Relaxed crystal structures

Sr3Pt2Sb2I (R-3m), relaxed in r2SCAN+rVV10:
{"group": "R-3m", "cell": {"a": 4.553, "c": 40.014}, "sites": [["Sr", "3a", 0, 0, 0], ["Sr", "6c", 0, 0, 0.1065], ["Pt", "6c", 0, 0, 0.2724], ["Sb", "6c", 0, 0, 0.3875], ["I", "3b", 0, 0, 0.5]]}

Sr3Pt2Sb2IF (R3m), relaxed in r2SCAN+rVV10:
{"group": "R3m", "cell": {"a": 4.433, "c": 44.859}, "sites": [["Sr", "3a", 0, 0, 0], ["Sr", "3a", 0, 0, 0.1017], ["Sr", "3a", 0, 0, 0.8914], ["Pt", "3a", 0, 0, 0.3889], ["Pt", "3a", 0, 0, 0.6121], ["Sb", "3a", 0, 0, 0.7165], ["Sb", "3a", 0, 0, 0.2831], ["I", "3a", 0, 0, 0.8157], ["F", "3a", 0, 0, 0.2127]]}

Sr3Pt2Sb2HI (R3m), relaxed in r2SCAN+rVV10:
{"group": "R3m", "cell": {"a": 4.531, "c": 40.525}, "sites": [["Sr", "3a", 0, 0, 0], ["Sr", "3a", 0, 0, 0.1066], ["Sr", "3a", 0, 0, 0.8903], ["Pt", "3a", 0, 0, 0.7267], ["Pt", "3a", 0, 0, 0.2668], ["Sb", "3a", 0, 0, 0.3872], ["Sb", "3a", 0, 0, 0.6146], ["I", "3a", 0, 0, 0.498], ["H", "3a", 0, 0, 0.2258]]}

Sr3Pt2Sb2Cl2 (R-3m), relaxed in r2SCAN+rVV10:
{"group": "R-3m", "cell": {"a": 4.493, "c": 42.286}, "sites": [["Sr", "3a", 0, 0, 0], ["Sr", "6c", 0, 0, 0.1098], ["Pt", "6c", 0, 0, 0.3899], ["Sb", "6c", 0, 0, 0.2807], ["Cl", "6c", 0, 0, 0.1922]]}

Sr5Pt4Sb4Cl2 (R-3m), relaxed in r2SCAN+rVV10:
{"group": "R-3m", "cell": {"a": 4.501, "c": 69.441}, "sites": [["Sr", "3a", 0, 0, 0], ["Sr", "6c", 0, 0, 0.0654], ["Sr", "6c", 0, 0, 0.1322], ["Pt", "6c", 0, 0, 0.3657], ["Pt", "6c", 0, 0, 0.4332], ["Sb", "6c", 0, 0, 0.3002], ["Sb", "6c", 0, 0, 0.236], ["Cl", "6c", 0, 0, 0.1821]]}

Sr5Pt2Ag2Sb4Cl2 (R-3m), relaxed in r2SCAN:
{"group": "R-3m", "cell": {"a": 4.625, "c": 67.999}, "sites": [["Sr", "3a", 0, 0, 0], ["Sr", "6c", 0, 0, 0.0649], ["Sr", "6c", 0, 0, 0.1336], ["Pt", "6c", 0, 0, 0.3661], ["Ag", "6c", 0, 0, 0.2354], ["Sb", "6c", 0, 0, 0.2997], ["Sb", "6c", 0, 0, 0.434], ["Cl", "6c", 0, 0, 0.1822]]}

Sr5Pt2Ag2Sb4Cl2 (R-3m), relaxed in r2SCAN+rVV10:
{"group": "R-3m", "cell": {"a": 4.61, "c": 67.091}, "sites": [["Sr", "3a", 0, 0, 0], ["Sr", "6c", 0, 0, 0.0651], ["Sr", "6c", 0, 0, 0.1338], ["Pt", "6c", 0, 0, 0.3661], ["Ag", "6c", 0, 0, 0.2355], ["Sb", "6c", 0, 0, 0.2996], ["Sb", "6c", 0, 0, 0.4342], ["Cl", "6c", 0, 0, 0.182]]}

Sr5Pt2Cu2Sb4Cl2 (R-3m), relaxed in r2SCAN+rVV10:
{"group": "R-3m", "cell": {"a": 4.501, "c": 68.359}, "sites": [["Sr", "3a", 0, 0, 0], ["Sr", "6c", 0, 0, 0.066], ["Sr", "6c", 0, 0, 0.1325], ["Pt", "6c", 0, 0, 0.3661], ["Cu", "6c", 0, 0, 0.2345], ["Sb", "6c", 0, 0, 0.2993], ["Sb", "6c", 0, 0, 0.4331], ["Cl", "6c", 0, 0, 0.1825]]}

Sr7Pt4Ag2Sb6Cl2 (R-3m), relaxed in r2SCAN+rVV10:
{"group": "R-3m", "cell": {"a": 4.581, "c": 94.079}, "sites": [["Sr", "3a", 0, 0, 0], ["Sr", "6c", 0, 0, 0.0476], ["Sr", "6c", 0, 0, 0.0941], ["Sr", "6c", 0, 0, 0.143], ["Pt", "6c", 0, 0, 0.3568], ["Pt", "6c", 0, 0, 0.4047], ["Ag", "6c", 0, 0, 0.2157], ["Sb", "6c", 0, 0, 0.3094], ["Sb", "6c", 0, 0, 0.2622], ["Sb", "6c", 0, 0, 0.4527], ["Cl", "6c", 0, 0, 0.1776]]}

Sr5Pt2CuAgSb4Cl2 (R3m), relaxed in r2SCAN+rVV10:
{"group": "R3m", "cell": {"a": 4.559, "c": 67.647}, "sites": [["Sr", "3a", 0, 0, 0], ["Sr", "3a", 0, 0, 0.0658], ["Sr", "3a", 0, 0, 0.1338], ["Sr", "3a", 0, 0, 0.934], ["Sr", "3a", 0, 0, 0.8673], ["Pt", "3a", 0, 0, 0.3662], ["Pt", "3a", 0, 0, 0.6338], ["Ag", "3a", 0, 0, 0.7647], ["Cu", "3a", 0, 0, 0.2344], ["Sb", "3a", 0, 0, 0.7006], ["Sb", "3a", 0, 0, 0.2994], ["Sb", "3a", 0, 0, 0.4343], ["Sb", "3a", 0, 0, 0.5668], ["Cl", "3a", 0, 0, 0.8184], ["Cl", "3a", 0, 0, 0.1827]]}

Sr5Pt2CuAgSb4Cl2 (P2/m), relaxed in r2SCAN+rVV10:
{"group": "P2/m", "cell": {"a": 7.902, "b": 4.542, "c": 22.751, "beta": 96.62}, "sites": [["Sr", "1a", 0, 0, 0], ["Sr", "1e", 0.5, 0.5, 0], ["Sr", "2m", 0.0632, 0, 0.1976], ["Sr", "2n", 0.5668, 0.5, 0.1968], ["Sr", "2m", 0.1317, 0, 0.3979], ["Sr", "2n", 0.6344, 0.5, 0.4015], ["Pt", "2m", 0.3667, 0, 0.0983], ["Pt", "2n", 0.8671, 0.5, 0.0982], ["Sb", "2m", 0.7002, 0, 0.101], ["Sb", "2n", 0.2006, 0.5, 0.1026], ["Cu", "2m", 0.7683, 0, 0.2967], ["Ag", "2n", 0.2621, 0.5, 0.2952], ["Sb", "2m", 0.448, 0, 0.3012], ["Sb", "2n", 0.9206, 0.5, 0.3005], ["Cl", "2m", 0.8207, 0, 0.454], ["Cl", "2n", 0.3161, 0.5, 0.4531]]}

Sr5Pt2CuAgSb4Cl2 (P3m1), relaxed in r2SCAN+rVV10:
{"group": "P3m1", "cell": {"a": 4.509, "c": 23.883}, "sites": [["Sr", "1a", 0, 0, 0], ["Sr", "1a", 0, 0, 0.1823], ["Sr", "1a", 0, 0, 0.8176], ["Sr", "1b", "1/3", "2/3", 0.345], ["Sr", "1b", "1/3", "2/3", 0.6435], ["Pt", "1b", "1/3", "2/3", 0.104], ["Pt", "1b", "1/3", "2/3", 0.8962], ["Sb", "1c", "2/3", "1/3", 0.0924], ["Sb", "1c", "2/3", "1/3", 0.9076], ["Sb", "1a", 0, 0, 0.4214], ["Sb", "1c", "2/3", "1/3", 0.5644], ["Cu", "1c", "2/3", "1/3", 0.4496], ["Ag", "1a", 0, 0, 0.5371], ["Cl", "1c", "2/3", "1/3", 0.264], ["Cl", "1c", "2/3", "1/3", 0.7353]]}
